Relaxed structures: amorphous In0.8Ta0.2O1.7 on GaN

The learned potential PET-MAD made the insulator by melting and quenching. DFT then relaxed each cell, the stacks only partly.

A periodic stack with two interfaces, and hydrogen caps where the channel is cut (Ga120H18In35N120O84Ta9), relaxed in r2SCAN:
386
Lattice="9.5674 5.5237 0 -9.5674 5.5237 0 0 0 47.1369" pbc="T T T"
Ga -1.576 2.772 -0.002
Ga 4.798 2.814 -0.004
Ga 0.036 5.512 0.035
Ga 3.22 5.529 0.045
Ga 6.373 5.54 0.005
Ga -6.374 5.507 0.081
Ga 4.747 8.282 0.14
N -3.172 1.86 0.65
N 0.023 1.867 0.61
N -1.586 4.604 0.631
N -6.339 7.367 0.638
N -3.196 7.375 0.61
N -0.03 7.365 0.625
N -1.581 10.131 0.568
N 1.556 10.123 0.613
N -4.763 4.622 0.667
N 1.634 4.58 0.651
N 4.802 4.623 0.69
N 3.134 7.361 0.685
Ga -1.59 10.124 2.55
Ga -3.181 1.841 2.6
Ga 0.005 1.843 2.576
Ga 3.197 1.847 2.59
Ga -4.776 4.613 2.609
Ga -1.596 4.603 2.584
Ga 1.601 4.597 2.593
Ga 4.787 4.605 2.612
Ga -3.188 7.369 2.569
Ga -0.007 7.37 2.575
Ga 3.172 7.362 2.616
Ga 1.581 10.122 2.576
N 0 0 3.237
N -4.784 2.762 3.237
N -1.595 2.762 3.237
N 1.595 2.762 3.237
N 4.784 2.762 3.237
N -6.378 5.524 3.237
N -3.189 5.524 3.237
N 0 5.524 3.237
N 3.189 5.524 3.237
N 6.378 5.524 3.237
N -1.595 8.286 3.237
N 1.595 8.286 3.237
Ga 0 0 5.194
Ga -4.784 2.762 5.194
Ga -1.595 2.762 5.194
Ga 1.595 2.762 5.194
Ga 4.784 2.762 5.194
Ga -6.378 5.524 5.194
Ga -3.189 5.524 5.194
Ga 0 5.524 5.194
Ga 3.189 5.524 5.194
Ga 6.378 5.524 5.194
Ga -1.595 8.286 5.194
Ga 1.595 8.286 5.194
N -3.189 1.841 5.835
N 0 1.841 5.835
N 3.189 1.841 5.835
N -7.973 4.603 5.835
N -4.784 4.603 5.835
N -1.595 4.603 5.835
N 1.595 4.603 5.835
N 4.784 4.603 5.835
N 7.973 4.603 5.835
N -3.189 7.365 5.835
N 0 7.365 5.835
N 3.189 7.365 5.835
Ga -3.189 1.841 7.792
Ga 0 1.841 7.792
Ga 3.189 1.841 7.792
Ga -7.973 4.603 7.792
Ga -4.784 4.603 7.792
Ga -1.595 4.603 7.792
Ga 1.595 4.603 7.792
Ga 4.784 4.603 7.792
Ga 7.973 4.603 7.792
Ga -3.189 7.365 7.792
Ga 0 7.365 7.792
Ga 3.189 7.365 7.792
N 0 0 8.432
N -4.784 2.762 8.432
N -1.595 2.762 8.432
N 1.595 2.762 8.432
N 4.784 2.762 8.432
N -6.378 5.524 8.432
N -3.189 5.524 8.432
N 0 5.524 8.432
N 3.189 5.524 8.432
N 6.378 5.524 8.432
N -1.595 8.286 8.432
N 1.595 8.286 8.432
Ga 0 0 10.389
Ga -4.784 2.762 10.389
Ga -1.595 2.762 10.389
Ga 1.595 2.762 10.389
Ga 4.784 2.762 10.389
Ga -6.378 5.524 10.389
Ga -3.189 5.524 10.389
Ga 0 5.524 10.389
Ga 3.189 5.524 10.389
Ga 6.378 5.524 10.389
Ga -1.595 8.286 10.389
Ga 1.595 8.286 10.389
N -3.189 1.841 11.029
N 0 1.841 11.029
N 3.189 1.841 11.029
N -7.973 4.603 11.029
N -4.784 4.603 11.029
N -1.595 4.603 11.029
N 1.595 4.603 11.029
N 4.784 4.603 11.029
N 7.973 4.603 11.029
N -3.189 7.365 11.029
N 0 7.365 11.029
N 3.189 7.365 11.029
H -3.189 1.841 12.049
H 0 1.841 12.049
H 3.189 1.841 12.049
H -7.973 4.603 12.049
H -1.595 4.603 12.049
H 4.784 4.603 12.049
H -3.189 7.365 12.049
H 0 7.365 12.049
H 3.189 7.365 12.049
H -3.189 1.841 16.009
H 0 1.841 16.009
H 3.189 1.841 16.009
H -7.973 4.603 16.009
H -1.595 4.603 16.009
H 4.784 4.603 16.009
H -3.189 7.365 16.009
H 0 7.365 16.009
H 3.189 7.365 16.009
N -3.189 1.841 17.029
N 0 1.841 17.029
N 3.189 1.841 17.029
N -7.973 4.603 17.029
N -4.784 4.603 17.029
N -1.595 4.603 17.029
N 1.595 4.603 17.029
N 4.784 4.603 17.029
N 7.973 4.603 17.029
N -3.189 7.365 17.029
N 0 7.365 17.029
N 3.189 7.365 17.029
Ga 0 0 17.669
Ga -4.784 2.762 17.669
Ga -1.595 2.762 17.669
Ga 1.595 2.762 17.669
Ga 4.784 2.762 17.669
Ga -6.378 5.524 17.669
Ga -3.189 5.524 17.669
Ga 0 5.524 17.669
Ga 3.189 5.524 17.669
Ga 6.378 5.524 17.669
Ga -1.595 8.286 17.669
Ga 1.595 8.286 17.669
N 0 0 19.626
N -4.784 2.762 19.626
N -1.595 2.762 19.626
N 1.595 2.762 19.626
N 4.784 2.762 19.626
N -6.378 5.524 19.626
N -3.189 5.524 19.626
N 0 5.524 19.626
N 3.189 5.524 19.626
N 6.378 5.524 19.626
N -1.595 8.286 19.626
N 1.595 8.286 19.626
Ga -3.189 1.841 20.266
Ga 0 1.841 20.266
Ga 3.189 1.841 20.266
Ga -7.973 4.603 20.266
Ga -4.784 4.603 20.266
Ga -1.595 4.603 20.266
Ga 1.595 4.603 20.266
Ga 4.784 4.603 20.266
Ga 7.973 4.603 20.266
Ga -3.189 7.365 20.266
Ga 0 7.365 20.266
Ga 3.189 7.365 20.266
N -3.189 1.841 22.223
N 0 1.841 22.223
N 3.189 1.841 22.223
N -7.973 4.603 22.223
N -4.784 4.603 22.223
N -1.595 4.603 22.223
N 1.595 4.603 22.223
N 4.784 4.603 22.223
N 7.973 4.603 22.223
N -3.189 7.365 22.223
N 0 7.365 22.223
N 3.189 7.365 22.223
Ga 0 0 22.863
Ga -4.784 2.762 22.863
Ga -1.595 2.762 22.863
Ga 1.595 2.762 22.863
Ga 4.784 2.762 22.863
Ga -6.378 5.524 22.863
Ga -3.189 5.524 22.863
Ga 0 5.524 22.863
Ga 3.189 5.524 22.863
Ga 6.378 5.524 22.863
Ga -1.595 8.286 22.863
Ga 1.595 8.286 22.863
N 0 0 24.82
N -4.784 2.762 24.82
N -1.595 2.762 24.82
N 1.595 2.762 24.82
N 4.784 2.762 24.82
N -6.378 5.524 24.82
N -3.189 5.524 24.82
N 0 5.524 24.82
N 3.189 5.524 24.82
N 6.378 5.524 24.82
N -1.595 8.286 24.82
N 1.595 8.286 24.82
Ga -3.197 7.365 25.434
Ga -3.189 1.843 25.487
Ga -0.001 1.84 25.476
Ga -7.977 4.607 25.49
Ga -4.791 4.603 25.482
Ga -1.591 4.601 25.474
Ga 1.598 4.607 25.459
Ga 4.781 4.605 25.453
Ga 7.975 4.616 25.46
Ga -6.383 7.356 25.486
Ga 0.009 7.36 25.45
Ga 3.195 7.363 25.482
N 0.007 1.842 27.437
N -4.795 4.597 27.435
N -1.59 4.6 27.429
N 1.601 4.62 27.398
N 4.771 4.602 27.385
N 7.975 4.629 27.406
N -6.402 7.339 27.446
N -3.216 7.377 27.367
N 0.013 7.354 27.39
N 1.567 10.12 27.448
N 3.211 7.35 27.456
N 6.386 7.358 27.452
Ga -1.609 8.283 27.922
Ga 1.584 2.791 28.036
Ga 4.766 2.764 28.009
Ga 6.368 5.503 28.049
Ga -3.198 5.551 28.011
Ga 1.606 8.269 28.044
Ga -0.012 0.022 28.112
Ga -4.769 2.766 28.099
Ga -1.575 2.754 28.097
Ga 0.002 5.528 28.051
Ga 3.196 5.497 28.069
Ga -6.397 5.478 28.157
O -1.544 8.27 29.73
O -3.149 5.638 29.839
O -1.565 2.751 29.938
O 4.632 2.87 29.855
O 1.581 2.993 29.894
O 6.117 5.253 29.867
O 0.227 5.457 29.896
O 1.672 8.243 29.902
O -4.743 2.799 29.969
O -6.493 5.442 29.985
O 3.223 5.424 29.977
O 9.428 5.554 30.001
In -6.473 7.259 30.83
In 0.031 9.156 30.756
In -3.146 3.831 30.884
In 3.269 7.403 31.045
Ta 4.933 4.515 31.079
Ta 1.341 4.614 31.125
In -2.372 7.111 31.192
In -0.614 1.58 31.458
O 3.116 3.652 31.935
O -3.552 8.828 32.112
O 4.796 6.032 32.227
O 1.822 6.117 32.201
O 1.415 1.26 32.309
O 0.143 3.726 32.291
O -0.788 8.197 32.34
O -2.672 5.47 32.43
O -2.503 2.58 32.456
In -7.105 4.982 32.834
O -5.594 6.461 32.828
O 2.99 8.548 32.788
O 8.349 5.732 33.112
In -2.046 9.29 33.603
In -1.557 4.089 33.676
In 2.707 2.66 33.756
In 6.133 6.823 33.891
In -3.911 6.274 34.147
In 2.448 6.831 34.128
O -8.21 4.974 34.571
O 2.632 4.678 34.728
O -2.32 7.518 34.689
O -3.375 4.407 34.824
In -0.153 0.867 34.884
O 6.346 4.92 34.882
O -1.769 2.222 35.105
O 4.343 6.838 35.083
O -0.406 4.966 35.171
O -5.338 7.576 35.233
O 1.492 2.159 35.422
O 1.027 7.732 35.455
In 4.508 4.848 35.879
In -0.872 6.819 36.033
In 1.178 4.135 36.285
In 1.626 9.557 36.369
In -2.509 3.67 36.6
Ta -6.177 7.201 36.941
O -6.231 5.252 36.969
O -0.057 10.876 36.997
O 3.159 3.7 37.202
O -2.42 5.675 37.259
O -0.45 3.233 37.484
O 0.919 5.834 37.587
O -4.13 3.043 37.724
O -1.567 8 37.684
O 5.573 4.908 37.817
In 7.725 4.462 38.025
O 2.407 8.439 38.04
O 1.828 1.581 38.101
O -4.689 7.339 38.055
Ta -0.105 1.593 38.301
O 7.601 6.597 38.256
Ta -2.765 6.701 38.847
Ta 1.856 6.833 38.796
In -5.52 4.241 38.852
In 5.636 6.876 38.891
In 4.554 3.759 39.273
O 3.418 6.049 39.456
O -4.015 5.415 39.767
O -1.43 5.921 39.833
O -3.052 8.343 39.983
O -0.996 10.066 39.987
O 0.077 1.838 40.082
O -7.087 5.01 40.248
O 0.896 7.447 40.252
O -4.686 2.728 40.396
O 3.156 3.161 40.503
O 5.841 5.422 40.551
In 2.069 1.536 40.711
Ta 7.282 4.434 41.375
In 1.325 9.247 41.394
In -3.511 4.369 41.53
In -0.727 6.679 41.566
In 4.04 6.655 41.602
O -0.622 8.663 42.253
O 8.099 5.614 42.532
O -2.529 6.066 42.576
O 2.43 7.677 42.587
O 1.189 1.803 42.681
O -1.989 3.254 42.732
O 0.247 5.385 42.759
O 6.09 3.684 42.904
O 3.422 5.01 42.877
O -4.703 3.873 43.083
O 5.448 6.45 43.115
O -7.925 4.794 43.223
O -5.591 6.958 43.272
In -0.695 1.694 43.541
In 1.781 5.979 44.005
In -3.534 7.289 44.017
Ta 4.91 4.817 44.136
In -1.353 4.873 44.111
Ta -7.185 6.644 44.072
In -3.485 2.535 44.217
In 3.133 9.061 44.166
In -0.202 9.36 44.261
O -0.036 0.209 45.159
O -1.595 2.817 45.236
O -1.677 8.227 45.169
O 1.436 8.172 45.212
O 1.884 2.447 45.294
O 4.944 3.127 45.286
O 3.367 5.448 45.34
O -3.036 5.587 45.256
O 6.182 5.69 45.32
O -6.509 5.361 45.382
O 0.233 5.355 45.371
O 4.509 8.215 45.489
Ga -1.62 8.266 47.032
Ga -0.007 0.056 47.052
Ga 1.642 2.761 47.109
Ga -3.174 5.531 47.103
Ga 1.558 8.263 47.105

A periodic stack with two interfaces, and hydrogen caps where the channel is cut (Ga120H18In35N120O84Ta9), relaxed in r2SCAN:
386
Lattice="9.5674 5.5237 0 -9.5674 5.5237 0 0 0 46.7574" pbc="T T T"
Ga 1.594 2.777 0.011
Ga -9.541 5.537 0.022
Ga -3.155 5.506 0.042
Ga -4.763 8.296 0.009
Ga 1.668 8.263 0.016
Ga -4.756 2.765 0.05
Ga -6.361 5.52 0.053
Ga -1.539 8.298 0.062
N -3.169 1.834 0.63
N 3.205 1.849 0.619
N -1.569 4.594 0.623
N 1.607 4.607 0.638
N 4.803 4.595 0.641
N 7.986 4.624 0.639
N -3.161 7.367 0.622
N 0.025 1.843 0.655
N -7.944 4.609 0.656
N -4.765 4.607 0.668
N 0.043 7.373 0.662
N 3.249 7.351 0.659
Ga -3.184 1.838 2.582
Ga 0.002 1.843 2.594
Ga 3.189 1.846 2.587
Ga -7.972 4.602 2.596
Ga -4.782 4.602 2.611
Ga -1.584 4.601 2.575
Ga 1.593 4.607 2.577
Ga 4.785 4.606 2.584
Ga 7.972 4.611 2.589
Ga -3.187 7.367 2.591
Ga 0.009 7.361 2.592
Ga 3.196 7.361 2.599
N 0 0 3.237
N -4.784 2.762 3.237
N -1.595 2.762 3.237
N 1.595 2.762 3.237
N 4.784 2.762 3.237
N -6.378 5.524 3.237
N -3.189 5.524 3.237
N 0 5.524 3.237
N 3.189 5.524 3.237
N 6.378 5.524 3.237
N -1.595 8.286 3.237
N 1.595 8.286 3.237
Ga 0 0 5.194
Ga -4.784 2.762 5.194
Ga -1.595 2.762 5.194
Ga 1.595 2.762 5.194
Ga 4.784 2.762 5.194
Ga -6.378 5.524 5.194
Ga -3.189 5.524 5.194
Ga 0 5.524 5.194
Ga 3.189 5.524 5.194
Ga 6.378 5.524 5.194
Ga -1.595 8.286 5.194
Ga 1.595 8.286 5.194
N -3.189 1.841 5.835
N 0 1.841 5.835
N 3.189 1.841 5.835
N -7.973 4.603 5.835
N -4.784 4.603 5.835
N -1.595 4.603 5.835
N 1.595 4.603 5.835
N 4.784 4.603 5.835
N 7.973 4.603 5.835
N -3.189 7.365 5.835
N 0 7.365 5.835
N 3.189 7.365 5.835
Ga -3.189 1.841 7.792
Ga 0 1.841 7.792
Ga 3.189 1.841 7.792
Ga -7.973 4.603 7.792
Ga -4.784 4.603 7.792
Ga -1.595 4.603 7.792
Ga 1.595 4.603 7.792
Ga 4.784 4.603 7.792
Ga 7.973 4.603 7.792
Ga -3.189 7.365 7.792
Ga 0 7.365 7.792
Ga 3.189 7.365 7.792
N 0 0 8.432
N -4.784 2.762 8.432
N -1.595 2.762 8.432
N 1.595 2.762 8.432
N 4.784 2.762 8.432
N -6.378 5.524 8.432
N -3.189 5.524 8.432
N 0 5.524 8.432
N 3.189 5.524 8.432
N 6.378 5.524 8.432
N -1.595 8.286 8.432
N 1.595 8.286 8.432
Ga 0 0 10.389
Ga -4.784 2.762 10.389
Ga -1.595 2.762 10.389
Ga 1.595 2.762 10.389
Ga 4.784 2.762 10.389
Ga -6.378 5.524 10.389
Ga -3.189 5.524 10.389
Ga 0 5.524 10.389
Ga 3.189 5.524 10.389
Ga 6.378 5.524 10.389
Ga -1.595 8.286 10.389
Ga 1.595 8.286 10.389
N -3.189 1.841 11.029
N 0 1.841 11.029
N 3.189 1.841 11.029
N -7.973 4.603 11.029
N -4.784 4.603 11.029
N -1.595 4.603 11.029
N 1.595 4.603 11.029
N 4.784 4.603 11.029
N 7.973 4.603 11.029
N -3.189 7.365 11.029
N 0 7.365 11.029
N 3.189 7.365 11.029
H -3.189 1.841 12.049
H 0 1.841 12.049
H 3.189 1.841 12.049
H -7.973 4.603 12.049
H -1.595 4.603 12.049
H 4.784 4.603 12.049
H -3.189 7.365 12.049
H 0 7.365 12.049
H 3.189 7.365 12.049
H -3.189 1.841 16.009
H 0 1.841 16.009
H 3.189 1.841 16.009
H -7.973 4.603 16.009
H -1.595 4.603 16.009
H 4.784 4.603 16.009
H -3.189 7.365 16.009
H 0 7.365 16.009
H 3.189 7.365 16.009
N -3.189 1.841 17.029
N 0 1.841 17.029
N 3.189 1.841 17.029
N -7.973 4.603 17.029
N -4.784 4.603 17.029
N -1.595 4.603 17.029
N 1.595 4.603 17.029
N 4.784 4.603 17.029
N 7.973 4.603 17.029
N -3.189 7.365 17.029
N 0 7.365 17.029
N 3.189 7.365 17.029
Ga 0 0 17.669
Ga -4.784 2.762 17.669
Ga -1.595 2.762 17.669
Ga 1.595 2.762 17.669
Ga 4.784 2.762 17.669
Ga -6.378 5.524 17.669
Ga -3.189 5.524 17.669
Ga 0 5.524 17.669
Ga 3.189 5.524 17.669
Ga 6.378 5.524 17.669
Ga -1.595 8.286 17.669
Ga 1.595 8.286 17.669
N 0 0 19.626
N -4.784 2.762 19.626
N -1.595 2.762 19.626
N 1.595 2.762 19.626
N 4.784 2.762 19.626
N -6.378 5.524 19.626
N -3.189 5.524 19.626
N 0 5.524 19.626
N 3.189 5.524 19.626
N 6.378 5.524 19.626
N -1.595 8.286 19.626
N 1.595 8.286 19.626
Ga -3.189 1.841 20.266
Ga 0 1.841 20.266
Ga 3.189 1.841 20.266
Ga -7.973 4.603 20.266
Ga -4.784 4.603 20.266
Ga -1.595 4.603 20.266
Ga 1.595 4.603 20.266
Ga 4.784 4.603 20.266
Ga 7.973 4.603 20.266
Ga -3.189 7.365 20.266
Ga 0 7.365 20.266
Ga 3.189 7.365 20.266
N -3.189 1.841 22.223
N 0 1.841 22.223
N 3.189 1.841 22.223
N -7.973 4.603 22.223
N -4.784 4.603 22.223
N -1.595 4.603 22.223
N 1.595 4.603 22.223
N 4.784 4.603 22.223
N 7.973 4.603 22.223
N -3.189 7.365 22.223
N 0 7.365 22.223
N 3.189 7.365 22.223
Ga 0 0 22.863
Ga -4.784 2.762 22.863
Ga -1.595 2.762 22.863
Ga 1.595 2.762 22.863
Ga 4.784 2.762 22.863
Ga -6.378 5.524 22.863
Ga -3.189 5.524 22.863
Ga 0 5.524 22.863
Ga 3.189 5.524 22.863
Ga 6.378 5.524 22.863
Ga -1.595 8.286 22.863
Ga 1.595 8.286 22.863
N 0 0 24.82
N -4.784 2.762 24.82
N -1.595 2.762 24.82
N 1.595 2.762 24.82
N 4.784 2.762 24.82
N -6.378 5.524 24.82
N -3.189 5.524 24.82
N 0 5.524 24.82
N 3.189 5.524 24.82
N 6.378 5.524 24.82
N -1.595 8.286 24.82
N 1.595 8.286 24.82
Ga 4.784 4.597 25.439
Ga 7.973 4.606 25.441
Ga -3.195 1.849 25.458
Ga -0.004 1.846 25.48
Ga -4.789 4.605 25.479
Ga -1.597 4.61 25.478
Ga 1.587 4.605 25.462
Ga -6.381 7.361 25.472
Ga -3.194 7.363 25.464
Ga 0 7.366 25.476
Ga 3.189 7.37 25.458
Ga 1.592 10.123 25.474
N 3.162 1.827 27.419
N -3.225 1.863 27.403
N -4.821 4.613 27.443
N -1.625 4.625 27.434
N 1.569 4.612 27.407
N 4.783 4.586 27.371
N 7.952 4.629 27.379
N -3.211 7.359 27.422
N -0.03 7.384 27.425
N 3.177 7.371 27.396
N 1.555 10.117 27.437
N -0.029 1.861 27.468
Ga 3.187 5.52 27.969
Ga 6.336 5.545 27.98
Ga 9.537 5.526 28.027
Ga -1.63 8.32 27.999
Ga -1.656 2.79 28.058
Ga 1.596 2.783 28.053
Ga 4.763 2.765 28.052
Ga -6.435 5.511 28.093
Ga -3.229 5.524 28.058
Ga -0.005 5.539 28.112
Ga 1.581 8.258 28.081
Ga 4.748 8.289 28.084
O 3.376 5.456 29.775
O 6.547 5.5 29.815
O 4.661 2.696 29.878
O -1.733 2.833 29.916
O 1.608 2.812 29.918
O -0.01 5.617 29.92
O 1.743 8.202 29.904
O 4.758 8.278 29.927
O -1.777 8.498 29.869
O -6.56 5.44 29.951
O -3.313 5.547 29.988
O 9.442 5.496 29.952
In -0.055 2.171 30.895
Ta 7.778 4.685 30.903
In -1.522 6.495 30.86
In 3.184 3.767 30.997
In -5.037 6.409 30.957
In 3.301 7.114 30.99
In 1.528 9.891 31.093
In -3.305 3.525 31.164
O -0.388 9.075 31.947
O -1.271 0.86 32.116
O 3.717 2.193 32.334
O -1.777 4.746 32.269
O 2.891 5.377 32.353
O 2.68 8.605 32.404
O 6.758 4.471 32.515
O -2.451 7.329 32.539
O -4.59 4.796 32.602
O -8.167 5.875 32.584
O 5.212 7.646 32.578
O 0.437 2.831 32.842
In 6.352 6.256 33.636
Ta -1.351 8.653 33.607
In -0.219 4.561 33.698
Ta 0.027 0.937 33.758
Ta -5.668 3.38 33.816
In -3.096 5.766 33.8
In -6.422 6.925 34.109
In 3.196 5.217 34.345
O -0.295 7.231 34.272
O -0.533 10.259 34.336
O -1.647 1.712 34.637
O -6.363 4.853 34.665
O 2.889 7.407 34.884
O -2.8 8.733 34.852
O 1.217 1.597 35.104
O 3.598 3.297 35.116
O -1.75 4.807 35.068
O -4.484 6.706 35.1
O -4.243 2.991 35.181
O 5.104 5.605 35.213
O 1.245 4.885 35.258
In 0.86 7.014 35.993
In -2.292 3.07 36.08
Ta 5.383 3.226 36.174
In 1.551 3.074 36.571
In 4.236 7.266 36.602
In -5.003 5.717 36.891
O 0.323 8.784 37.089
O 6.876 4.168 37.218
O -6.527 7.23 37.291
O 4.32 4.33 37.437
O -0.585 2.763 37.476
O -5.895 3.933 37.513
O -3.191 4.371 37.522
O 2.36 6.723 37.521
O -3.671 7.361 37.452
O -0.339 6.197 37.698
In -1.498 8.137 37.99
O 5.515 7.228 38.256
O 1.74 3.988 38.541
In 1.775 9.356 38.47
In -1.39 4.647 38.614
In 5.815 5.188 38.758
In 3.583 2.852 38.964
Ta 1.594 5.862 39.075
In -4.378 3.653 39.18
In -0.483 1.38 39.267
O -8.422 5.586 39.514
O 7.668 5.464 39.713
O 0.92 7.74 39.718
O 5.176 3.63 39.997
O -5.53 6.561 39.982
O -1.368 3.062 40.146
O -1.765 7.824 40.051
O 3.309 9.035 40.127
O -2.99 5.062 40.167
O 3.023 6.021 40.157
O -0.038 5.434 40.282
In -3.715 7.253 40.845
In -6.875 5.414 41.103
Ta -0.179 7.292 41.266
Ta -1.611 4.304 41.689
In 7.552 4.74 41.656
In 3.306 7.487 41.777
O -0.306 9.033 42.129
O -1.576 6.241 42.235
O 1.348 6.838 42.331
O -1.536 1.006 42.491
O -7.813 6.515 42.539
O 4.977 6.512 42.467
O -3.29 8.861 42.469
O -0.154 3.692 42.63
O -6.065 3.959 42.623
O -3.114 3.779 42.682
O 3.043 3.832 42.708
O -4.559 6.346 42.715
In 0.052 1.677 43.722
In 3.21 1.968 43.704
In 4.712 4.693 43.661
In -3.091 1.784 43.777
In 1.481 4.828 43.809
Ta -4.784 4.636 43.882
In -2.917 7.358 43.951
In 0.327 9.097 44.144
O -1.512 2.49 44.931
O 1.568 2.727 44.889
O -4.543 3.057 44.926
O -9.426 5.471 44.934
O -3.289 5.547 44.93
O 3.183 5.455 44.924
O 6.217 5.533 44.879
O -6.065 5.575 44.928
O -0.012 5.615 44.892
O -4.706 8.281 44.877
O 1.927 8.316 44.981
O -1.455 8.351 44.96
Ga -1.564 2.752 46.737
Ga 0.022 5.545 46.683
Ga 3.205 5.522 46.741
Ga 6.384 5.514 46.72
